Relaxed surfaces of BiRu4Zr3 (P4/mmm)

Miller indices refer to the conventional cell with roughly a = 3.3 Å, c = 13.0 Å. A slab's termination, or an adsorbate's site, needn't be the most stable one. Unless it was free, the lattice is the bulk crystal's, which may come from another functional.

A (001) slab (2 Bi, 8 Ru and 6 Zr atoms), relaxed in r2SCAN+rVV10:
16
Lattice="4.6414 0 0 0 4.6414 0 0 0 28.1604" pbc="T T F"
Bi 0 0 7.792
Ru 2.321 0 9.368
Ru 0 2.321 9.368
Zr 2.321 2.321 10.732
Zr 0 0 10.891
Ru 2.321 0 12.493
Ru 0 2.321 12.493
Zr 2.321 2.321 14.043
Zr 0 0 14.117
Ru 2.321 0 15.668
Ru 0 2.321 15.668
Zr 2.321 2.321 17.269
Zr 0 0 17.429
Ru 2.321 0 18.792
Ru 0 2.321 18.792
Bi 2.321 2.321 20.368

A (001) slab (1 Bi, 4 Ru and 3 Zr atoms), relaxed in r2SCAN+rVV10 with the first 4 atoms held:
8
Lattice="3.2819 0 0 0 3.2819 0 0 0 26.2911" pbc="T T F"
Ru 1.641 1.641 10.623
Zr 0 0 12.211
Ru 1.641 1.641 13.799
Zr 0 0 15.465
Ru 1.641 1.641 7.635
Zr 0 0 8.907
Ru 1.641 1.641 17.001
Bi 0 0 18.785

A (001) slab (2 Bi, 8 Ru and 6 Zr atoms), relaxed in RPBE:
16
Lattice="4.6996 0 0 0 4.6996 0 0 0 28.3982" pbc="T T F"
Bi 0 0 7.82
Ru 2.35 0 9.432
Ru 0 2.35 9.432
Zr 2.35 2.35 10.811
Zr 0 0 10.968
Ru 2.35 0 12.593
Ru 0 2.35 12.593
Zr 0 0 14.235
Zr 2.35 2.35 14.163
Ru 2.35 0 15.805
Ru 0 2.35 15.805
Zr 2.35 2.35 17.43
Zr 0 0 17.587
Ru 2.35 0 18.966
Ru 0 2.35 18.966
Bi 2.35 2.35 20.578

A (001) slab with N added as an adsorbate (4 Bi, 1 N, 16 Ru and 12 Zr atoms), relaxed in RPBE with the first 26 atoms held:
33
Lattice="4.6996 4.6996 0 -4.6996 4.6996 0 0 0 28.3982" pbc="T T F"
Bi 0 0 6.57
Bi 0 4.7 6.57
Ru 0 2.35 8.182
Ru -2.35 4.7 8.182
Ru 2.35 4.7 8.182
Ru 0 7.049 8.182
Zr -2.35 2.35 9.561
Zr 2.35 2.35 9.561
Zr 0 0 9.718
Zr 0 4.7 9.718
Ru 0 2.35 11.343
Ru -2.35 4.7 11.343
Ru 2.35 4.7 11.343
Ru 0 7.049 11.343
Zr -2.35 2.35 12.913
Zr 2.35 2.35 12.913
Zr 0 0 12.985
Zr 0 4.7 12.985
Ru 0 2.35 14.555
Ru -2.35 4.7 14.555
Ru 2.35 4.7 14.555
Ru 0 7.049 14.555
Zr -2.35 2.35 16.18
Zr 2.35 2.35 16.18
Zr 0 0 16.337
Zr 0 4.7 16.337
Ru -0.023 2.372 17.702
Ru -2.327 4.677 17.702
N 3.489 3.489 17.836
Ru 2.208 4.871 17.811
Ru 0.172 6.908 17.811
Bi 1.988 1.988 19.517
Bi -2.265 2.435 19.482

A (001) slab (4 Bi, 16 Ru and 12 Zr atoms), relaxed in RPBE with the first 26 atoms held:
32
Lattice="4.6996 4.6996 0 -4.6996 4.6996 0 0 0 28.3982" pbc="T T F"
Bi 0 0 6.57
Bi 0 4.7 6.57
Ru 0 2.35 8.182
Ru -2.35 4.7 8.182
Ru 2.35 4.7 8.182
Ru 0 7.049 8.182
Zr -2.35 2.35 9.561
Zr 2.35 2.35 9.561
Zr 0 0 9.718
Zr 0 4.7 9.718
Ru 0 2.35 11.343
Ru -2.35 4.7 11.343
Ru 2.35 4.7 11.343
Ru 0 7.049 11.343
Zr -2.35 2.35 12.913
Zr 2.35 2.35 12.913
Zr 0 0 12.985
Zr 0 4.7 12.985
Ru 0 2.35 14.555
Ru -2.35 4.7 14.555
Ru 2.35 4.7 14.555
Ru 0 7.049 14.555
Zr -2.35 2.35 16.18
Zr 2.35 2.35 16.18
Zr 0 0 16.337
Zr 0 4.7 16.337
Ru 0.003 2.357 17.716
Ru -2.343 4.703 17.716
Ru 2.352 4.701 17.715
Ru 0.002 7.051 17.715
Bi 2.341 2.341 19.331
Bi -2.342 2.357 19.329
